Relaxed point defects in InGaP2 (P-4m2)

Each is one defect in a periodic cell, named by the atoms that it adds and removes. Nearby atoms may have rearranged, and its site needn't be the most stable one. Unless it was free, the lattice is the bulk crystal's, which may come from another functional.

One interstitial Ga atom (Ga13In12P24, charge +3), relaxed in r2SCAN:
49
Lattice="-4.002 -8.004 -5.7178 4.002 -8.004 5.7178 -8.004 4.002 5.7178" pbc="T T T"
Ga -3.994 -8.006 -2.858
Ga -6.129 -5.887 -2.87
P -5.993 -8.005 -1.585
P -1.995 -8.004 -1.568
P -2.016 -12.058 -1.537
P -6.001 -3.97 -1.527
P -1.998 -3.956 -1.533
In -7.998 -3.985 0.007
In -4.002 -4.01 0.003
In -4.003 -8.002 0.184
P -7.948 -5.993 1.532
P -7.965 -1.982 1.527
P -4.041 -2.004 1.521
P -0.006 -14.019 1.576
P -4 -10.053 1.576
P -0.018 -10.044 1.57
P -4.002 -5.957 1.588
P -0.01 -5.966 1.572
P -0.003 -1.992 1.567
Ga -6.005 -10.007 2.856
Ga -2.01 -9.998 2.879
Ga -9.891 -6.116 2.854
Ga -5.993 -6.006 2.889
Ga -2.008 -6.012 2.88
Ga -2.123 -2.117 2.858
Ga -6.003 -2.011 2.861
Ga -9.882 -1.892 2.861
P -5.951 -12.008 4.138
P 1.945 -8.015 4.123
P -5.945 0.014 4.129
P -5.971 -8.019 4.153
P -1.998 -8.005 4.151
P -6.032 -3.999 4.165
P -2.029 -4.036 4.189
In -7.979 -7.926 5.628
In -7.956 -0.084 5.625
In -3.977 -7.984 5.709
In -0.018 -8.009 5.705
In -4.032 -4.019 5.723
In -0.024 -3.997 5.707
In -7.917 -4.003 5.825
In -4.067 -0.023 5.8
P -0.041 -6.001 7.222
P -4.007 -6.007 7.265
P -3.995 -2.029 7.275
Ga -5.991 -6.004 8.546
Ga -2.01 -5.985 8.547
Ga -5.994 -2.017 8.562
In -4.008 -4.001 11.246

One interstitial Ga atom (Ga13In12P24, charge +2, atomic moments summing to 0.6 μB), relaxed in r2SCAN:
49
Lattice="-4.002 -8.004 -5.7178 4.002 -8.004 5.7178 -8.004 4.002 5.7178" pbc="T T T"
Ga -3.998 -8.006 -2.864
Ga -6.117 -5.903 -2.868
P -6.009 -8.003 -1.557
P -2.004 -12.053 -1.541
P -1.989 -8.001 -1.547
P -6.009 -3.972 -1.53
P -2.01 -3.957 -1.54
In -8.006 -3.992 0.012
In -4.007 -4.012 0
In -4 -8 0.166
P -0.01 -14.004 1.547
P -7.95 -5.999 1.541
P -7.968 -1.986 1.533
P -4.038 -2.006 1.526
P 0.008 -2.008 1.545
P -3.999 -10.044 1.58
P -0.018 -10.024 1.554
P -3.994 -5.963 1.59
P -0.005 -5.983 1.558
Ga -6.006 -10.006 2.86
Ga -2.002 -9.998 2.876
Ga -9.898 -6.103 2.861
Ga -5.988 -6.005 2.887
Ga -1.993 -6.014 2.875
Ga -2.1 -2.102 2.852
Ga -6.001 -2.012 2.862
Ga -9.907 -1.9 2.855
P -5.96 -12.015 4.136
P 1.954 -8.012 4.124
P -5.977 0.002 4.14
P -5.977 -8.013 4.159
P -1.995 -8.005 4.156
P -6.005 -4 4.168
P -2.009 -4.036 4.183
In -3.98 -7.989 5.711
In -0.008 -8.01 5.71
In -7.982 -7.94 5.657
In -4.008 -4.01 5.725
In -0.008 -3.993 5.709
In -7.983 -0.069 5.651
In -7.931 -4.001 5.783
In -4.061 -0.014 5.774
P -0.045 -6.002 7.23
P -4.015 -6.005 7.265
P -3.998 -2.017 7.275
Ga -6.007 -6.001 8.551
Ga -2.018 -6.003 8.553
Ga -5.997 -2.012 8.562
In -4.008 -4.005 11.264

One interstitial In atom (Ga12In13P24, charge +3), loosely relaxed in r2SCAN:
49
Lattice="-4.002 -8.004 -5.7178 4.002 -8.004 5.7178 -8.004 4.002 5.7178" pbc="T T T"
Ga -6.15 -5.873 -2.87
In -3.998 -8.009 -2.848
P -2.014 -12.05 -1.536
P -6.086 -8.011 -1.524
P -1.91 -7.992 -1.503
P -6.007 -3.964 -1.528
P -2.008 -3.959 -1.542
In -8.003 -3.988 0.004
In -4.004 -4.014 -0.007
In -4.006 -7.997 0.212
P -0.016 -13.945 1.506
P -7.949 -5.985 1.541
P -0.005 -2.07 1.501
P -7.955 -1.984 1.519
P -4.05 -2.012 1.506
P -4.001 -10.055 1.583
P -0.01 -10.04 1.578
P 0 -5.967 1.583
P -3.997 -5.945 1.592
Ga -9.871 -1.878 2.845
Ga -6.005 -10.004 2.859
Ga -2.008 -9.994 2.877
Ga -9.881 -6.12 2.857
Ga -5.985 -6 2.888
Ga -2.003 -6.015 2.878
Ga -2.147 -2.139 2.852
Ga -5.996 -2.017 2.86
P -5.949 -12.011 4.13
P -5.961 -8.009 4.146
P -1.996 -8.005 4.15
P 1.936 -8.016 4.117
P -5.957 0.003 4.126
P -6.012 -3.998 4.17
P -2.017 -4.045 4.191
In -7.972 -7.881 5.604
In -7.971 -0.13 5.597
In -3.973 -7.983 5.709
In -0.019 -8.011 5.704
In -4.014 -4.018 5.725
In -0.016 -3.993 5.711
In -4.119 -0.022 5.837
In -7.866 -4.001 5.861
P -0.051 -6.002 7.217
P -4.007 -6.009 7.265
P -4 -2.034 7.288
Ga -5.988 -6.006 8.548
Ga -2.013 -5.992 8.548
Ga -5.991 -2.012 8.574
In -4.011 -4.005 11.218

One interstitial In atom (Ga12In13P24, charge +2, atomic moments summing to 0.6 μB), relaxed in r2SCAN:
49
Lattice="-4.002 -8.004 -5.7178 4.002 -8.004 5.7178 -8.004 4.002 5.7178" pbc="T T T"
In -4.004 -8.006 -2.855
Ga -6.14 -5.888 -2.87
P -2.026 -3.965 -1.554
P -2.001 -12.043 -1.541
P -6.104 -8.003 -1.49
P -1.902 -7.988 -1.48
P -6.016 -3.966 -1.529
In -3.999 -11.998 -0.005
In -8.012 -3.994 0.009
In -4.011 -4.016 -0.009
In -4.002 -7.998 0.193
P -0.021 -13.925 1.471
P 0.006 -2.092 1.478
P -7.958 -1.987 1.526
P -4.039 -2.015 1.514
P -4 -10.05 1.586
P -0.01 -10.02 1.567
P -7.948 -5.988 1.552
P -3.983 -5.951 1.592
P 0.006 -5.987 1.57
Ga -9.899 -1.888 2.837
Ga -6.007 -10.003 2.862
Ga -2.002 -9.995 2.876
Ga -9.884 -6.103 2.869
Ga -5.974 -5.997 2.883
Ga -1.985 -6.018 2.875
Ga -2.116 -2.12 2.851
Ga -5.992 -2.02 2.855
P -5.959 -12.017 4.129
P -5.963 -8.001 4.146
P 1.943 -8.014 4.119
P -5.994 -0.011 4.13
P -1.995 -8.006 4.157
P -5.977 -3.999 4.17
P -1.997 -4.044 4.187
In -7.972 -7.878 5.62
In -8.004 -0.13 5.612
In -3.978 -7.987 5.712
In -0.01 -8.015 5.708
In -3.989 -4.008 5.728
In -7.864 -4.001 5.824
In -4.131 -0.012 5.817
P -0.059 -6.006 7.226
P -4.017 -6.006 7.265
P -4.005 -2.022 7.29
Ga -6.005 -6.005 8.554
Ga -2.027 -6.009 8.554
Ga -5.996 -2.007 8.576
In -4.013 -4.01 11.24

P in place of one Ga atom (Ga11In12P25, charge +1, atomic moments summing to 0.5 μB), loosely relaxed in r2SCAN:
48
Lattice="-4.002 -8.004 -5.7178 4.002 -8.004 5.7178 -8.004 4.002 5.7178" pbc="T T T"
Ga -5.991 -5.994 -2.792
P -2.002 -6.001 -2.781
P -2.013 -8.047 -1.653
P -6.002 -8.021 -1.56
P -2.014 -3.957 -1.646
P -1.979 -12.048 -1.517
P -6.019 -3.975 -1.521
In -4 -12.004 0
In -3.998 -8.004 -0.022
In -11.953 -4.02 0.019
In -8.052 -4.024 0.016
In -3.999 -4.004 -0.011
P -3.984 -9.996 1.536
P -8.009 -6.024 1.54
P -3.994 -6.007 1.528
P -0.013 -6.011 1.548
P -4.04 -2.004 1.539
P -0.027 -2.033 1.536
P 0.133 -13.997 1.632
P -0.01 -9.969 1.551
P -8.149 -1.994 1.619
Ga -6 -9.995 2.828
Ga -10.013 -6.102 2.836
Ga -6 -6.007 2.835
Ga -2.006 -9.989 2.872
Ga -2.012 -6.014 2.868
Ga -6.03 -2.011 2.901
Ga -2.028 -2.016 2.851
P -5.997 -11.996 4.141
P -5.996 -8.003 4.142
P -2.012 -8.008 4.198
P 2.02 -7.956 4.206
P -6.005 -4.021 4.158
P -1.996 -4.007 4.159
P -6.007 0.004 4.159
In -7.95 -7.971 5.735
In -4.04 -7.97 5.731
In 0.004 -7.995 5.728
In -8.015 -3.987 5.688
In -3.992 -3.993 5.705
In -8.019 -0.025 5.692
In -4.001 -0.015 5.706
P -3.989 -5.978 7.268
P 0.04 -5.995 7.274
P -4.007 -2.002 7.257
Ga -1.98 -6.001 8.568
Ga -5.994 -5.902 8.561
Ga -5.995 -2 8.581

P in place of one In atom (Ga12In11P25, charge +2), relaxed in r2SCAN:
48
Lattice="-4.002 -8.004 -5.7178 4.002 -8.004 5.7178 -8.004 4.002 5.7178" pbc="T T T"
Ga -6.061 -6.066 -2.889
P -2.022 -11.937 -1.569
P -6.006 -8.017 -1.558
P -2.046 -4.07 -1.597
P -6.024 -4.039 -1.604
P -2.013 -8.009 -1.53
In -4.015 -11.973 0.005
In -4.026 -8.026 0.035
In -8.006 -4.028 0.012
In -4.037 -4.035 -0.019
P -0.007 -1.811 1.348
P -0.023 -14.199 1.357
P -7.973 -6.016 1.538
P -7.979 -2.01 1.518
P -4.024 -2.026 1.523
P -4.037 -10.025 1.614
P 0.018 -10.009 1.594
P -3.987 -6.008 1.551
P 0.039 -5.998 1.584
Ga -9.961 -5.928 2.817
Ga -9.972 -2.083 2.805
Ga -2.039 -1.949 2.808
Ga -6.06 -9.963 2.906
Ga -2.003 -10.004 2.871
Ga -5.976 -5.992 2.859
Ga -1.984 -5.987 2.851
Ga -6.003 -2.03 2.854
P -1.962 -3.958 4.107
P -5.965 -7.978 4.179
P -1.934 -7.99 4.157
P -5.994 -4.006 4.167
P -6.003 -0.031 4.159
P 2.18 -7.998 4.348
P -6.218 -12.006 4.353
In -7.984 -7.973 5.67
In -3.946 -8.003 5.711
P 3.987 -8.007 5.713
In -7.979 -4.005 5.729
In -3.97 -3.977 5.678
In -8.018 -0.033 5.657
In -4.009 -0.005 5.713
In -0.002 -7.985 5.795
P -3.998 -5.986 7.245
P -0.073 -5.954 7.301
P -3.99 -2.001 7.268
Ga -5.947 -6.044 8.596
Ga -2.088 -6.037 8.62
Ga -5.938 -1.947 8.604

P in place of one In atom (Ga12In11P25, charge +1, atomic moments summing to 0.5 μB), loosely relaxed in r2SCAN:
48
Lattice="-4.002 -8.004 -5.7178 4.002 -8.004 5.7178 -8.004 4.002 5.7178" pbc="T T T"
Ga -6.041 -6.033 -2.871
P -2.004 -11.955 -1.565
P -6.011 -8.011 -1.556
P -2.038 -4.055 -1.573
P -6.038 -4.019 -1.572
P -2.014 -8.015 -1.546
In -3.999 -11.989 0.004
In -4.018 -8.012 0.017
P -11.973 -4.001 0.002
In -8.056 -4.012 -0.01
In -4.038 -4.022 -0.006
P -0.052 -14.126 1.424
P -0.054 -1.883 1.416
P -8.001 -6.003 1.536
P -8.011 -2.006 1.525
P -4.029 -2.019 1.539
P -4.002 -10.01 1.58
P 0.034 -10.001 1.595
P -3.988 -6.007 1.557
P 0.045 -6.008 1.592
Ga -10.011 -5.957 2.809
Ga -10.014 -2.061 2.814
Ga -2.037 -1.976 2.835
Ga -6.029 -9.982 2.861
Ga -1.988 -10.006 2.869
Ga -5.993 -5.996 2.854
Ga -1.98 -5.999 2.864
Ga -6.024 -2.01 2.852
P -1.974 -3.982 4.138
P -6.162 -12.002 4.222
P -5.975 -7.994 4.164
P -1.931 -8.002 4.168
P -6.006 -4.001 4.159
P -6.017 -0.009 4.156
P 2.198 -8.003 4.32
In -7.98 -7.987 5.698
In -3.957 -8.008 5.702
In -7.991 -4.003 5.729
In -3.989 -3.989 5.686
In -8.019 -0.021 5.694
In -4.017 0.006 5.705
In 0.048 -7.999 5.769
P -4.002 -5.997 7.24
P -0.035 -5.979 7.283
P -3.991 -1.997 7.25
Ga -5.936 -6.03 8.615
Ga -2.055 -6.021 8.578
Ga -5.927 -1.972 8.616

Ga in place of one P atom (Ga13In12P23, charge -2), relaxed in r2SCAN:
48
Lattice="-4.002 -8.004 -5.7178 4.002 -8.004 5.7178 -8.004 4.002 5.7178" pbc="T T T"
Ga -2.017 -9.994 -2.861
Ga -6.002 -5.995 -2.887
P -1.991 -11.985 -1.578
P -6.033 -8.014 -1.531
P -1.953 -8.013 -1.531
P -6.049 -3.983 -1.527
P -1.961 -3.986 -1.533
In -0.005 -15.959 0.018
In 0.007 -12.055 0.013
In -3.97 -12.026 -0.002
In -8.001 -8.014 0.025
In -3.99 -8.008 -0.034
In -8.038 -3.966 0.012
In -3.996 -3.987 -0.047
In 0.01 -3.996 0.019
P -4.004 -10.005 1.537
P -0.015 -9.99 1.538
P -8.003 -5.988 1.548
P -3.988 -5.99 1.512
P -3.97 -2.002 1.539
P 0.009 -2.018 1.538
Ga 0.009 -14.005 1.584
P 0.007 -6.005 1.553
P -7.967 -1.989 1.587
Ga -5.978 -5.998 2.833
Ga -2 -6.004 2.849
Ga -5.961 -1.994 2.845
Ga -6.002 -10.02 2.863
Ga -1.999 -10.008 2.857
Ga 1.958 -10.014 2.854
Ga 1.988 -6.009 2.887
Ga -10.006 -1.996 2.853
Ga -1.972 -1.994 2.856
P -6.016 -12.041 4.138
P -6.001 -7.984 4.123
P 2.002 -8.031 4.141
P -2.005 -8.001 4.166
P -5.984 -3.998 4.159
P -1.99 -4.004 4.164
P -5.994 -0.002 4.171
In -4.023 -8.025 5.711
In 0.024 -7.995 5.707
In -7.984 -4.013 5.736
In -3.989 -4.013 5.721
P -4.037 -6.017 7.26
P -0.04 -6.015 7.272
P -4.018 -2.015 7.281
Ga -2.023 -6.014 8.551

Ga in place of one P atom (Ga13In12P23, charge -1, atomic moments summing to 0.6 μB), relaxed in r2SCAN:
48
Lattice="-4.002 -8.004 -5.7178 4.002 -8.004 5.7178 -8.004 4.002 5.7178" pbc="T T T"
Ga -1.998 -9.965 -2.854
Ga -6.056 -5.993 -2.84
P -2.028 -12 -1.61
P -6.038 -8.011 -1.517
P -1.95 -8.003 -1.514
P -6.053 -3.984 -1.511
P -1.959 -3.981 -1.509
In -8.009 -8.01 0.034
In -3.993 -7.999 -0.027
In -8.033 -3.965 0.036
In -4.002 -3.989 -0.026
In 0.02 -3.95 0.031
P -0.007 -10.093 1.531
P -3.992 -10.01 1.519
P -3.994 -5.993 1.525
P -0.011 -6.005 1.525
P 0.016 -1.918 1.544
P -8 -5.989 1.559
P -7.951 -1.983 1.595
P -3.975 -2 1.552
Ga 0.002 -14.006 1.686
Ga -5.985 -10.02 2.828
Ga -5.981 -5.994 2.842
Ga -2.003 -6.006 2.846
Ga 1.967 -6.016 2.842
Ga -2.006 -10.028 2.855
Ga 1.978 -10.04 2.852
Ga -9.951 -1.984 2.886
Ga -5.959 -1.996 2.871
Ga -1.981 -1.98 2.864
P -5.987 -12.019 4.129
P -5.97 -8.006 4.115
P -1.997 -8.012 4.149
P 1.961 -8.025 4.116
P -5.981 -4.007 4.172
P -1.985 -4.003 4.152
P -5.994 0.006 4.18
In -8.019 -11.897 5.623
In -8.005 -8.115 5.613
In -3.999 -8.026 5.714
In 0.003 -8.001 5.719
In -7.976 -4.057 5.743
In -3.979 -4.01 5.716
In 0.017 -4.027 5.715
P -4.028 -6.016 7.259
P -0.047 -6.013 7.276
P -4.016 -2.016 7.278
Ga -2.029 -6.016 8.559

In in place of one P atom (Ga12In13P23, charge -2), loosely relaxed in r2SCAN:
48
Lattice="-4.002 -8.004 -5.7178 4.002 -8.004 5.7178 -8.004 4.002 5.7178" pbc="T T T"
Ga -2.016 -9.974 -2.866
Ga -6.114 -5.987 -2.814
P -2.012 -11.972 -1.607
P -6.049 -8.025 -1.507
P -1.928 -8.021 -1.501
P -6.075 -3.96 -1.5
P -1.94 -3.971 -1.504
In -3.996 -3.987 -0.054
In -3.967 -12.026 -0.001
In -8.013 -8.019 0.043
In -3.987 -8.002 -0.036
In -8.06 -3.954 0.035
P -4.011 -10.004 1.53
P -0.03 -9.985 1.54
P -3.976 -5.983 1.503
P -3.953 -2.005 1.539
P 0.014 -2.027 1.542
In 0.012 -14.009 1.594
P -8.004 -5.984 1.551
P 0.008 -6.007 1.565
P -7.927 -1.98 1.6
Ga 1.942 -10.037 2.837
Ga -5.966 -5.983 2.812
Ga -6.006 -10.019 2.854
Ga -2.015 -10.005 2.855
Ga -1.999 -6.004 2.853
Ga 1.985 -6.013 2.89
Ga -9.894 -1.991 2.933
Ga -5.93 -1.999 2.85
Ga -1.967 -1.994 2.858
P -5.997 -12.053 4.109
P 1.973 -8.054 4.108
P -5.977 -7.967 4.09
P -2.008 -8.002 4.167
P -5.977 -4.001 4.163
P -1.988 -4.003 4.166
P -5.99 -0.006 4.172
In -7.997 -7.958 5.635
In -4.026 -8.025 5.712
In 0.025 -8.004 5.705
In -3.984 -4.015 5.724
In -7.964 -4.01 5.756
In -7.974 -0.001 5.756
P -4.053 -6.021 7.258
P -0.073 -6.022 7.261
P -4.027 -2.023 7.29
Ga -2.039 -6.027 8.539
In -4.018 -4.055 11.359

In in place of one P atom (Ga12In13P23, charge -1, atomic moments summing to 0.6 μB), loosely relaxed in r2SCAN:
48
Lattice="-4.002 -8.004 -5.7178 4.002 -8.004 5.7178 -8.004 4.002 5.7178" pbc="T T T"
Ga -6.171 -5.999 -2.776
P -2.055 -11.986 -1.64
P -6.057 -8.025 -1.489
P -1.921 -8.012 -1.481
P -6.078 -3.974 -1.488
P -1.938 -3.963 -1.48
In -3.989 -7.99 -0.03
In -4.002 -3.989 -0.031
In -8.021 -8.015 0.057
In -8.05 -3.952 0.06
In 0.036 -3.945 0.054
P -0.02 -10.099 1.53
P -3.995 -10.007 1.507
P -3.984 -5.987 1.518
P -0.013 -6.006 1.528
P 0.022 -1.911 1.544
P -8.001 -5.984 1.563
P -7.912 -1.974 1.61
P -3.956 -2.001 1.551
In 0.008 -14.006 1.698
Ga 1.964 -10.059 2.836
Ga -5.982 -10.019 2.82
Ga -5.969 -5.981 2.825
Ga -2.001 -6.006 2.849
Ga 1.959 -6.018 2.839
Ga -2.02 -10.035 2.853
Ga -10.002 -5.942 2.86
Ga -5.927 -1.998 2.874
Ga -1.972 -1.978 2.865
Ga -9.838 -1.979 2.97
P -5.967 -12.029 4.105
P -5.944 -7.992 4.085
P -2.001 -8.017 4.144
P 1.927 -8.043 4.082
P -5.973 -4.008 4.173
P -1.985 -4.001 4.152
P -5.991 0.003 4.185
In -8.01 -8.035 5.518
In -3.998 -8.026 5.716
In 0 -8.01 5.715
In -3.975 -4.01 5.718
In 0.015 -4.027 5.714
In -7.953 -4.062 5.767
P -4.041 -6.017 7.257
P -0.086 -6.02 7.263
P -4.022 -2.024 7.289
Ga -2.046 -6.029 8.554
In -4.031 -3.975 11.248

P in place of one Ga atom (Ga23In24P49, charge +2), relaxed in r2SCAN:
96
Lattice="0 8.004 11.4357 8.004 -12.006 0 8.004 12.006 0" pbc="T T T"
In 8.01 -0.003 0
In 8.011 4.008 0.011
In 12.006 4.01 0.013
P 7.996 -6.005 1.543
P 4.02 -1.994 1.539
P 8.006 -2.003 1.548
P 12.011 -2 1.547
P 7.978 2.001 1.548
P 12.039 2 1.546
P 4.019 6.002 1.541
P 7.991 10.012 1.538
P 8.127 -10.004 1.616
P 3.882 2.004 1.617
P 8.005 6.008 1.555
P 12.008 6.008 1.558
Ga 10.01 -6.008 2.789
Ga 10.008 -2.022 2.849
Ga 10.007 10.004 2.781
Ga 5.999 -5.988 2.86
Ga 6.015 -2.01 2.858
P 2.002 1.997 2.862
Ga 6.016 2.001 2.932
Ga 10.008 2.006 2.869
Ga 13.998 2.003 2.933
Ga 6.013 6.015 2.862
Ga 10.005 6.029 2.861
Ga 5.996 9.996 2.858
P 2.003 0.128 4.105
P 2.004 3.866 4.114
P 6.004 -3.999 4.168
P 10.008 -4.048 4.158
P 6.011 -0.013 4.173
P 10.007 -0.014 4.154
P 14 -0.013 4.172
P 6.012 4.016 4.174
P 10.006 4.02 4.168
P 14.003 4.018 4.174
P 6.006 8.006 4.168
P 10.008 8.055 4.165
In 8.008 -4.006 5.707
In 4.041 0.04 5.732
In 8.026 0.003 5.723
In 11.986 0.002 5.724
In 4.047 3.956 5.738
In 8.019 4.013 5.735
In 11.995 4.01 5.734
In 4.003 7.999 5.708
In 8.005 8.014 5.715
In 12.009 8.013 5.716
In 7.967 12.046 5.729
In 7.963 15.96 5.739
P 8.016 -6.017 7.24
P 3.995 5.988 7.242
P 8.019 10.024 7.249
P 11.994 10.024 7.249
P 8.001 -2.007 7.255
P 4.013 1.995 7.31
P 8.004 2.002 7.266
P 12.009 2 7.267
P 8.005 6.022 7.268
P 12.011 6.018 7.268
P 4.008 9.998 7.255
P 8 13.995 7.309
Ga 10.006 -2.002 8.545
Ga 6.004 -1.991 8.566
Ga 6.032 1.999 8.608
Ga 10.006 2.019 8.564
Ga 2.003 5.982 8.553
Ga 6 6.004 8.575
Ga 10.008 6.015 8.577
Ga 14.015 6.004 8.575
Ga 6.003 10.015 8.567
Ga 10.006 10.014 8.578
Ga 5.978 14.003 8.606
Ga 10.008 14.004 8.608
P 2.005 8 9.844
P 6.016 -0.019 9.914
P 10.008 -0.003 9.851
P 2.005 4.007 9.888
P 6.005 4.008 9.892
P 10.007 4.008 9.879
P 14.01 4.007 9.89
P 5.995 8.022 9.893
P 10.006 8.015 9.882
P 14.021 8.023 9.894
P 5.997 11.987 9.913
P 10.009 12 9.896
In 8.049 0.032 11.423
In 4.006 3.991 11.432
In 8.011 4.014 11.427
In 12.003 4.017 11.425
In 0.041 7.978 11.413
In 3.967 7.979 11.414
In 12.004 8.002 11.433
In 3.964 12.037 11.42
In 8.005 15.997 11.43
